Relaxed structures: amorphous Si45La36Al19 oxynitride with 20% N

A learned potential made each cell by melting and quenching, and set its density. DFT then relaxed only the atoms.

A cell of the glass (Al6La12N10O40Si14), relaxed in r2SCAN:
82
Lattice="10.4908 0 0 0 10.4908 0 0 0 10.4908" pbc="T T T"
N 8.407 0.314 0.136
O 8.086 8.04 0.298
O 0.26 6.372 0.423
O 1.777 0.635 0.541
Si 9.099 9.341 0.577
Al 1.593 9.401 0.701
O 9.337 4.158 0.839
O 4.615 0.972 1.052
O 2.517 3.136 1.127
Si 3.578 4.369 1.247
Al 5.928 2.171 1.294
O 5.12 3.775 1.313
Al 2.971 1.477 1.474
O 5.38 8.591 1.662
O 9.362 9.142 2.172
La 6.704 6.942 2.424
O 1.693 9.079 2.437
O 9.688 2.378 2.541
Si 9.199 3.942 2.499
O 3.115 5.075 2.668
O 6.479 1.665 2.912
O 7.733 4.353 3.034
La 0.366 7.129 3.014
O 2.703 1.129 3.155
O 10.381 4.768 3.246
La 4.909 10.157 3.474
La 8.692 0.45 3.631
O 5.044 6.39 3.825
O 6.854 8.787 3.942
Al 1.733 10.091 3.985
Si 3.595 5.759 4.106
La 1.13 2.835 4.317
O 8.791 7.074 4.347
O 0.381 0.677 4.451
N 2.272 6.566 4.737
La 6.354 3.123 4.874
N 3.225 9.762 4.983
Si 7.788 8.133 5.091
O 0.746 8.691 5.06
O 3.92 4.453 5.152
O 8.37 2.017 5.443
O 8.53 9.42 5.724
O 5.861 0.985 5.782
Si 1.632 7.587 5.889
O 7.056 7.118 6.148
O 2.254 2.489 6.304
N 10.186 3.629 6.534
Si 3.554 9.539 6.57
La 9.098 5.763 6.713
Si 3.796 4.609 6.818
Si 8.79 2.718 6.879
O 7.508 3.835 7.014
O 0.519 7.044 6.997
N 5.163 9.046 6.97
O 2.489 8.385 7.138
Si 5.531 0.232 7.166
O 4.71 5.904 7.228
Al 5.734 7.364 7.295
La 10.073 9.615 7.298
O 2.299 4.957 7.38
N 3.816 0.484 7.612
Si 3.181 2.064 7.595
N 4.426 3.267 7.645
Al 1.121 3.617 7.644
O 8.687 8.165 8.229
N 8.922 1.712 8.292
O 6.487 0.414 8.502
O 1.898 2.312 8.668
La 5.983 4.544 9.126
N 6.173 7.188 9.077
O 0.363 4.405 9.218
La 2.021 6.6 9.23
N 8.446 5.708 9.317
Si 7.838 7.298 9.321
Si 7.698 1.195 9.382
La 5.005 9.255 10.085
O 6.823 2.381 10.212
Si 9.809 5.256 10.192
O 2.797 8.53 10.257
O 0.064 9.194 10.289
La 0.103 2.089 10.406
O 3.605 5.34 10.449

A cell of the glass (Al6La12N10O40Si14), relaxed in r2SCAN:
82
Lattice="10.4908 0 0 0 10.4908 0 0 0 10.4908" pbc="T T T"
Al 6.963 0.828 0.17
N 6.877 2.655 0.326
O 5.103 8.616 0.411
O 1.717 0.819 0.525
O 8.569 6.362 0.774
O 0.7 5.966 0.897
O 9.928 9.788 0.892
La 4.096 1.814 0.977
N 9.368 3.739 1.032
Si 9.756 5.345 1.321
La 5.427 5.728 1.263
O 1.725 8.65 1.339
Si 0.988 10.099 1.358
Si 7.817 3.245 1.649
N 6.641 10.451 1.761
Si 5.403 9.288 1.912
O 4.342 3.634 2.23
O 4.03 10.199 2.182
O 7.082 4.49 2.52
N 8.127 2.075 2.888
N 0.977 0.071 3.044
O 9.753 5.602 2.998
N 5.724 8.03 3.022
Si 7.507 0.522 3.128
La 1.473 6.683 3.116
O 1.973 4.245 3.285
N 3.999 5.94 3.422
O 8.687 9.878 3.435
La 0.02 3.003 3.474
Si 3.586 4.311 3.517
Al 2.791 10.061 3.466
O 3.03 8.364 3.801
La 8.069 7 3.933
Si 4.428 7.462 4.006
Si 10.218 9.884 4.004
O 10.424 8.29 4.306
O 6.612 0.581 4.511
O 3.521 0.585 4.651
O 4.053 3.414 4.813
La 6.865 3.084 4.882
O 10.121 0.145 5.495
Al 3.056 2.077 5.471
N 1.294 2.263 5.514
O 9.113 2.601 5.519
O 7.464 5.213 5.596
N 4.65 7.683 5.686
O 2.07 6.436 5.912
Si 10.352 1.753 6.148
La 5.202 10.161 6.122
O 10.35 5.143 6.216
O 8.485 7.423 6.203
Si 3.15 7.575 6.552
Al 8.768 5.712 6.718
O 2.345 8.977 6.692
La 10.411 8.57 6.848
O 3.92 1.597 6.997
Si 1.173 5.578 7.055
O 6.609 2.298 7.45
La 5.901 6.462 7.535
O 10.25 1.673 7.765
O 4.855 4.388 7.878
O 1.95 4.466 7.917
Al 4.986 2.629 8.002
O 3.553 6.897 7.98
O 0.689 6.757 8.089
O 5.636 8.933 8.165
N 8.371 5.487 8.475
La 1.952 0.906 8.563
La 8.449 3.004 8.891
Al 3.41 4.511 8.897
O 0.237 9.677 8.936
O 3.666 2.726 9.345
O 3.286 9.595 9.299
O 8.723 8.173 9.434
Si 4.88 9.461 9.486
O 8.315 0.326 9.65
Si 8.11 6.638 9.701
O 5.438 0.493 9.787
O 6.491 6.663 9.825
La 2.104 7.37 9.891
Si 9.385 9.615 9.86
O 3.558 5.505 10.326

A cell of the glass (Al6La10N10O39Si15), relaxed in r2SCAN:
80
Lattice="10.3565 0 0 0 10.3565 0 0 0 10.3565" pbc="T T T"
O 4.715 8.64 0.053
Si 6.321 8.653 0.092
O 3.011 1.211 0.158
O 9.274 5.151 0.202
O 9.62 7.722 0.188
Al 3.283 8.066 0.776
O 0.71 2.211 1.105
O 5.49 1.441 1.19
O 3.405 6.202 1.169
La 9.699 9.942 1.154
La 1.326 4.621 1.292
Si 4.54 5.003 1.403
N 7.051 9.394 1.486
Al 3.832 1.775 1.577
O 3.662 3.572 1.668
La 8.097 6.582 1.938
Si 6.678 0.64 2.019
N 8.078 1.74 2.132
O 3.167 8.911 2.295
N 5.686 5.11 2.62
O 9.991 5.359 2.906
O 9.305 8.352 3.04
O 3.18 1.136 3.143
Si 2.646 9.916 3.388
N 0.963 9.947 3.54
N 6.314 0.801 3.752
Si 7.76 1.791 3.827
O 1.695 4.258 3.929
O 4.502 7.161 4.023
Si 5.624 6.017 4.053
Si 0.226 8.469 4.079
Si 0.628 5.487 4.207
O 7.133 6.69 4.242
N 1.296 7.101 4.19
La 0.604 1.91 4.309
La 4.978 2.795 4.514
O 8.917 0.962 4.614
O 7.391 3.158 4.669
La 7.41 9.096 4.725
Al 3.005 7.452 4.823
O 3.154 9.331 4.905
N 5.417 5.1 5.53
O 9.748 8.53 5.491
O 10.197 5.112 5.607
O 4.278 1.421 6.278
La 7.872 5.084 6.268
O 3.139 6.554 6.361
O 5.45 9.066 6.376
Al 3.979 10.027 6.366
O 0.693 1.898 6.566
Si 4.396 5.611 6.783
O 7.773 7.727 6.871
Al 9.554 7.974 7.158
O 8.794 0.516 7.528
O 3.761 4.31 7.521
La 1.244 4.618 7.65
Al 6.268 8.213 7.656
O 3.013 9.922 7.835
Si 10.126 1.49 7.856
O 0.588 8.699 7.872
O 5.304 6.543 7.971
O 9.612 6.374 8.062
O 9.65 2.956 8.424
O 6.617 1.798 8.539
La 4.336 2.176 8.519
O 7.076 4.747 8.502
Si 7.588 0.48 8.697
Si 1.675 9.53 8.715
N 6.774 9.396 8.936
N 0.806 0.694 9.066
Si 6.134 5.781 9.322
O 2.008 3.203 9.37
O 1.154 5.893 9.653
Si 9.951 6.4 9.687
O 8.468 0.849 10.01
Si 1.541 1.829 10.116
O 1.998 8.778 10.119
O 5.22 4.713 10.239
La 8.024 3.099 10.271
N 6.766 6.982 10.258

A cell of the glass (Al6La12N10O40Si14), relaxed in r2SCAN:
82
Lattice="10.4908 0 0 0 10.4908 0 0 0 10.4908" pbc="T T T"
O 6.697 5.911 0.11
O 3.221 1.867 0.184
La 4.753 10.181 0.335
Al 5.003 5.511 0.512
Si 8.158 0.463 0.689
La 7.646 3.632 0.682
La 0.525 6.365 0.808
La 0.742 0.936 1.028
O 5.372 4.027 1.329
O 4.038 6.651 1.384
O 8.9 1.716 1.455
O 9.652 4.713 1.623
O 2.641 9.943 1.783
Al 8.227 8.078 1.86
N 7.618 9.812 1.879
O 5.697 1.092 2.284
O 1.619 2.664 2.505
O 9.849 7.832 2.623
La 4.039 2.784 2.665
O 7.084 6.995 2.699
Si 6.767 0.183 3.085
O 7.711 3.929 3.328
Al 9.564 4.288 3.329
O 1.078 5.966 3.316
Si 2.446 10.084 3.418
La 4.542 7.256 3.524
N 0.931 0.409 3.745
Al 7.487 5.718 3.813
O 3.605 0.662 3.888
Si 10.364 6.92 3.916
Si 1.176 2.098 3.984
O 7.698 1.048 4.122
O 5.99 9.584 4.059
O 3.875 4.97 4.294
N 2.737 8.664 4.286
N 9.189 5.802 4.421
N 10.323 3.052 4.465
Al 7.215 2.691 4.582
N 5.43 2.857 4.964
O 6.223 5.611 5.005
O 2.319 2.572 5.1
Si 5.089 4.467 5.286
N 0.332 7.716 5.346
La 9.798 10.017 5.444
La 1.768 4.932 5.471
O 7.918 8.575 5.552
Si 6.447 9.226 5.633
Si 1.941 8.218 5.708
La 4.041 1.074 6.005
O 8.099 3.167 6.046
O 5.277 8.193 6.016
Si 9.735 2.965 6.09
O 2.687 6.975 6.477
O 6.316 0.079 6.572
O 9.821 1.451 6.725
O 1.762 9.489 6.777
O 4.563 4.726 6.85
La 9.005 6.623 6.908
N 0.029 4.135 7.043
O 9.373 8.775 7.903
La 4.623 7.357 7.998
La 7.762 1.482 8.118
O 3.487 2.78 8.145
O 7.116 6.824 8.221
Si 4.718 3.923 8.302
O 6.078 3.153 8.532
Al 1.894 9.609 8.558
Si 10.417 4.027 8.743
O 1.717 0.847 8.859
O 3.565 9.265 8.94
O 9.073 3.225 9.204
O 10.412 5.575 9.239
Si 2.451 2.22 9.303
O 4.327 5.109 9.356
O 1.241 3.303 9.528
Si 9.629 8.933 9.499
O 0.799 8.702 9.678
Si 7.2 7.243 9.799
O 6.003 8.358 9.939
N 9.331 10.478 10.075
O 6.875 1.051 10.31
N 8.717 7.748 10.483

A cell of the glass (Al6La12N10O40Si14), relaxed in r2SCAN:
82
Lattice="10.4908 0 0 0 10.4908 0 0 0 10.4908" pbc="T T T"
Si 8.253 5.06 0.046
Si 5.831 1.44 0.091
O 3.898 4.435 0.181
Al 3.031 5.985 0.429
O 8.661 6.607 0.395
O 6.637 4.822 0.504
O 4.407 0.969 0.777
La 9.13 1.208 0.755
O 9.077 3.91 0.824
O 2.065 9.405 0.847
O 1.342 5.865 0.932
La 2.567 2.302 1.009
O 6.861 2.025 1.193
O 4.126 6.88 1.456
O 10.119 9.364 1.648
Si 1.104 9.898 2.065
O 0.994 1.015 2.189
O 2.324 4.036 2.55
La 8.464 8 2.646
Al 1.038 5.456 2.667
O 7.234 10.055 2.763
La 7.511 3.727 2.948
O 8.785 1.774 3.106
Al 4.057 6.378 3.134
O 10.478 6.958 3.172
O 1.632 9.313 3.503
O 3.727 2.009 3.564
O 10.431 4.346 3.638
O 2.363 6.421 3.583
O 7.061 6.369 3.646
Si 8.096 0.482 3.839
Si 3.251 3.549 3.834
N 4.581 4.691 3.873
O 4.822 7.775 3.948
Al 1.292 7.698 4.099
La 4.974 10.407 4.327
N 9.249 9.982 4.59
Si 6.14 7.174 4.732
O 6.925 1.117 4.826
Si 0.427 3.993 5.132
La 0.853 0.674 5.219
N 2.129 3.605 5.181
O 6.897 3.891 5.263
O 6.865 8.52 5.27
Si 5.408 4.594 5.405
O 3.127 10.042 5.762
O 1.25 7.544 5.86
Al 8.422 9.113 5.925
O 10.197 2.792 5.972
N 5.651 6.196 6.035
O 10.468 5.236 6.142
O 9.087 7.49 6.337
N 4.577 3.634 6.52
Si 0.037 6.799 6.633
Si 2.945 3.261 6.726
La 6.758 2.242 7.001
N 5.275 0.326 7.071
Si 3.593 0.271 7.155
N 2.611 1.689 7.242
N 0.165 0.076 7.421
La 3.47 6.307 7.478
N 7.858 9.868 7.5
O 2.216 4.318 7.782
La 7.198 6.739 7.858
O 0.259 6.669 8.217
Si 6.266 9.914 8.177
Si 9.212 0.131 8.28
La 10.372 3.609 8.298
Al 1.502 0.757 8.448
O 5.619 8.386 8.399
O 8.759 1.733 8.599
O 2.938 10.078 8.559
O 5.401 5.434 8.774
O 8.336 4.854 8.903
O 2.917 7.095 9.54
O 5.585 2.793 9.554
N 6.282 0.085 9.725
O 0.987 1.892 9.722
O 9.464 9.889 9.723
Si 5.382 4.378 9.989
La 0.372 7.848 10.199
La 4.242 9.039 10.44

A cell of the glass (Al6La11N9O40Si14), relaxed in r2SCAN:
80
Lattice="10.382 0 0 0 10.382 0 0 0 10.382" pbc="T T T"
O 9.156 0.491 0.066
O 5.852 0.733 0.241
La 0.858 4.535 0.321
O 2.428 6.44 0.539
O 3.391 3.398 0.805
La 2.435 1.154 0.929
O 2.792 8.949 0.917
Si 7.132 7.877 1.012
O 0.206 2.467 1.085
Al 7.468 4.771 1.183
O 5.649 8.637 1.214
O 6.119 3.512 1.322
Si 9.65 1.182 1.469
O 9.205 4.734 1.74
N 6.867 6.407 1.742
Si 4.605 3.277 1.906
O 8.145 8.819 1.87
La 4.067 7.136 2.239
O 8.315 1.69 2.279
N 0.387 0.316 2.469
La 6.341 0.332 2.464
O 4.425 1.726 2.465
La 0.014 8.285 2.599
N 4.317 4.336 3.281
O 1.615 2.678 3.465
Al 7.434 6.501 3.52
O 2.128 7.215 3.63
O 7.161 4.658 3.679
Si 1.084 1.123 3.838
La 9.365 3.703 3.833
N 9.029 7.028 4.193
O 4.621 9.116 4.244
O 2.341 0.232 4.259
Si 5.629 4.861 4.27
Al 2.919 3.522 4.363
N 5.738 6.597 4.45
O 10.267 1.473 4.897
O 2.193 4.978 5.131
Al 3.864 0.44 5.187
Si 2.176 6.686 5.168
Si 4.975 7.901 5.3
O 3.517 2.292 5.496
N 5.788 0.906 5.603
O 5.653 3.971 5.643
O 7.879 2.558 5.705
Si 9.584 6.647 5.758
O 9.664 4.957 5.884
Si 6.29 2.5 6.12
N 3.586 7.208 6.066
O 8.326 10.154 6.113
Al 9.101 1.343 6.159
N 0.842 6.911 6.164
O 6.028 8.612 6.379
Si 6.725 10.116 6.481
O 1.239 3.186 6.784
Al 0.994 5.034 6.794
O 3.421 10.145 6.776
O 8.697 7.179 7.066
O 5.973 2.724 7.726
O 9.472 1.91 7.818
La 3.419 2.653 7.774
Si 3.43 6.774 7.757
O 0.867 10.037 7.825
O 2.568 5.37 7.858
Si 2.424 9.767 7.992
Si 0.34 2.91 8.114
La 7.107 5.846 8.108
O 6.855 10.367 8.106
O 4.926 6.654 8.401
O 10.341 4.476 8.478
N 2.725 8.144 8.661
La 9.333 9.142 8.654
O 3.139 0.398 9.132
O 1.462 2.524 9.229
La 5.17 9.275 9.351
La 7.338 2.072 9.632
O 7.618 4.509 9.805
O 7.397 7.852 9.768
Si 2.043 7.901 10.275
O 0.419 8.057 10.362
